Relaxed crystal structures

Sr(NO3)2 (Pa-3), relaxed in PBEsol:
{"group": "Pa-3", "cell": {"a": 7.75}, "sites": [["Sr", "4a", 0, 0, 0], ["N", "8c", 0.3404, 0.3404, 0.3404], ["O", "24d", 0.269, 0.2797, 0.4724]]}
